Relaxed structures: LaAuO

In LaAuO, every Au atom was replaced by Cu or Ag. Each began in the structure of LaAuO, and the atoms and the lattice relaxed within its symmetry.

LaAuO (P4/nmm), relaxed in r2SCAN (our DFT code):
{"group": "P4/nmm", "origin": 2, "cell": {"a": 4.05, "c": 7.564}, "sites": [["Au", "2c", 0.25, 0.25, 0.4137], ["La", "2c", 0.25, 0.25, 0.8368], ["O", "2a", 0.25, 0.75, 0]]}

LaAuO (P4/nmm), relaxed in PBEsol (our DFT code):
{"group": "P4/nmm", "origin": 2, "cell": {"a": 3.982, "c": 7.527}, "sites": [["Au", "2c", 0.25, 0.25, 0.421], ["La", "2c", 0.25, 0.25, 0.8352], ["O", "2a", 0.25, 0.75, 0]]}

LaAuO (P4/nmm), relaxed in LDA (VASP):
{"group": "P4/nmm", "origin": 2, "cell": {"a": 3.939, "c": 7.471}, "sites": [["Au", "2c", 0.25, 0.25, 0.4216], ["La", "2c", 0.25, 0.25, 0.8336], ["O", "2a", 0.25, 0.75, 0]]}

LaAuO (P4/nmm), relaxed in r2SCAN+D4 (our DFT code):
{"group": "P4/nmm", "origin": 2, "cell": {"a": 4.035, "c": 7.53}, "sites": [["Au", "2c", 0.25, 0.25, 0.4135], ["La", "2c", 0.25, 0.25, 0.836], ["O", "2a", 0.25, 0.75, 0]]}

LaAuO (P4/nmm), relaxed in mBEEF (VASP):
{"group": "P4/nmm", "origin": 2, "cell": {"a": 4.04, "c": 7.594}, "sites": [["Au", "2c", 0.25, 0.25, 0.4211], ["La", "2c", 0.25, 0.25, 0.8391], ["O", "2a", 0.25, 0.75, 0]]}

LaAuO (P4/nmm), relaxed in HISS (our DFT code):
{"group": "P4/nmm", "origin": 2, "cell": {"a": 4.039, "c": 7.67}, "sites": [["Au", "2c", 0.25, 0.25, 0.4199], ["La", "2c", 0.25, 0.25, 0.8405], ["O", "2a", 0.25, 0.75, 0]]}

LaAuO (P4/nmm), relaxed in vdW-DF (SIESTA):
{"group": "P4/nmm", "origin": 2, "cell": {"a": 4.142, "c": 7.692}, "sites": [["Au", "2c", 0.25, 0.25, 0.4084], ["La", "2c", 0.25, 0.25, 0.8383], ["O", "2a", 0.25, 0.75, 0]]}

LaCuO (P4/nmm), unstable to distortion according to a learned potential, relaxed in PBEsol (our DFT code):
{"group": "P4/nmm", "origin": 2, "cell": {"a": 3.917, "c": 7.496}, "sites": [["Cu", "2c", 0.25, 0.25, 0.4476], ["La", "2c", 0.25, 0.25, 0.8313], ["O", "2a", 0.25, 0.75, 0]]}

LaCuO (P4/nmm), unstable to distortion according to a learned potential, relaxed in r2SCAN+D4 (our DFT code):
{"group": "P4/nmm", "origin": 2, "cell": {"a": 3.955, "c": 7.54}, "sites": [["Cu", "2c", 0.25, 0.25, 0.4478], ["La", "2c", 0.25, 0.25, 0.8322], ["O", "2a", 0.25, 0.75, 0]]}

LaCuO (P4/nmm), unstable to distortion according to a learned potential, relaxed in mBEEF (VASP):
{"group": "P4/nmm", "origin": 2, "cell": {"a": 3.979, "c": 7.578}, "sites": [["Cu", "2c", 0.25, 0.25, 0.454], ["La", "2c", 0.25, 0.25, 0.8362], ["O", "2a", 0.25, 0.75, 0]]}

LaCuO (P4/nmm), unstable to distortion according to a learned potential, relaxed in HSE06 (our DFT code):
{"group": "P4/nmm", "origin": 2, "cell": {"a": 4.0, "c": 7.615}, "sites": [["Cu", "2c", 0.25, 0.25, 0.4428], ["La", "2c", 0.25, 0.25, 0.8376], ["O", "2a", 0.25, 0.75, 0]]}

LaCuO (P4/nmm), unstable to distortion according to a learned potential, relaxed in HISS (our DFT code):
{"group": "P4/nmm", "origin": 2, "cell": {"a": 4.003, "c": 7.636}, "sites": [["Cu", "2c", 0.25, 0.25, 0.443], ["La", "2c", 0.25, 0.25, 0.8384], ["O", "2a", 0.25, 0.75, 0]]}

LaAgO (P4/nmm), relaxed in r2SCAN+D4 (our DFT code):
{"group": "P4/nmm", "origin": 2, "cell": {"a": 4.029, "c": 7.802}, "sites": [["Ag", "2c", 0.25, 0.25, 0.4349], ["La", "2c", 0.25, 0.25, 0.8424], ["O", "2a", 0.25, 0.75, 0]]}

LaAgO (P4/nmm), relaxed in HISS (our DFT code):
{"group": "P4/nmm", "origin": 2, "cell": {"a": 4.043, "c": 8.001}, "sites": [["Ag", "2c", 0.25, 0.25, 0.4393], ["La", "2c", 0.25, 0.25, 0.8479], ["O", "2a", 0.25, 0.75, 0]]}

LaAgO (P4/nmm), relaxed in vdW-DF (SIESTA):
{"group": "P4/nmm", "origin": 2, "cell": {"a": 4.137, "c": 7.968}, "sites": [["Ag", "2c", 0.25, 0.25, 0.4226], ["La", "2c", 0.25, 0.25, 0.8446], ["O", "2a", 0.25, 0.75, 0]]}

LaCuO (P4/nmm), held on the lattice of LaAuO, relaxed in r2SCAN (our DFT code):
{"group": "P4/nmm", "origin": 2, "cell": {"a": 4.05, "c": 7.562}, "sites": [["Cu", "2c", 0.25, 0.25, 0.4471], ["La", "2c", 0.25, 0.25, 0.8364], ["O", "2a", 0.25, 0.75, 0]]}

LaCuO (P4/nmm), held on the lattice of LaAuO, relaxed in PBEsol (our DFT code):
{"group": "P4/nmm", "origin": 2, "cell": {"a": 3.984, "c": 7.518}, "sites": [["Cu", "2c", 0.25, 0.25, 0.4476], ["La", "2c", 0.25, 0.25, 0.8346], ["O", "2a", 0.25, 0.75, 0]]}

LaCuO (P4/nmm), held on the lattice of LaAuO, relaxed in r2SCAN+D4 (our DFT code):
{"group": "P4/nmm", "origin": 2, "cell": {"a": 4.036, "c": 7.528}, "sites": [["Cu", "2c", 0.25, 0.25, 0.4467], ["La", "2c", 0.25, 0.25, 0.8355], ["O", "2a", 0.25, 0.75, 0]]}

LaCuO (P4/nmm), held on the lattice of LaAuO, relaxed in mBEEF (VASP):
{"group": "P4/nmm", "origin": 2, "cell": {"a": 4.041, "c": 7.594}, "sites": [["Cu", "2c", 0.25, 0.25, 0.4476], ["La", "2c", 0.25, 0.25, 0.839], ["O", "2a", 0.25, 0.75, 0]]}

LaCuO (P4/nmm), held on the lattice of LaAuO, relaxed in HSE06 (our DFT code):
{"group": "P4/nmm", "origin": 2, "cell": {"a": 4.045, "c": 7.635}, "sites": [["Cu", "2c", 0.25, 0.25, 0.4423], ["La", "2c", 0.25, 0.25, 0.8399], ["O", "2a", 0.25, 0.75, 0]]}

LaCuO (P4/nmm), held on the lattice of LaAuO, relaxed in HISS (our DFT code):
{"group": "P4/nmm", "origin": 2, "cell": {"a": 4.041, "c": 7.663}, "sites": [["Cu", "2c", 0.25, 0.25, 0.4427], ["La", "2c", 0.25, 0.25, 0.8404], ["O", "2a", 0.25, 0.75, 0]]}
